Relaxed structures from a DFT study of a free-standing 1.73 nm thick (0001) film of Os (P63/mmc); 8 atomic layers

They can include metastable forms, forms that only their symmetry keeps from distorting, and reference structures, such as a clean host or a free molecule. Many lattices were held, and may come from another functional.

A film (8 Os atoms), relaxed in PBEsol:
8
Lattice="2.7405 0 0 1.3703 2.3734 0 0 0 30.1" pbc="T T F"
Os 2.741 1.582 7.585
Os 1.37 0.791 9.653
Os 2.741 1.582 11.811
Os 1.37 0.791 13.981
Os 2.741 1.582 16.119
Os 1.37 0.791 18.289
Os 2.741 1.582 20.447
Os 1.37 0.791 22.515

A film (8 Os atoms), relaxed in r2SCAN:
8
Lattice="2.7405 0 0 1.3703 2.3734 0 0 0 30.1" pbc="T T F"
Os 2.741 1.582 7.559
Os 1.37 0.791 9.639
Os 2.741 1.582 11.802
Os 1.37 0.791 13.975
Os 2.741 1.582 16.125
Os 1.37 0.791 18.298
Os 2.741 1.582 20.461
Os 1.37 0.791 22.541
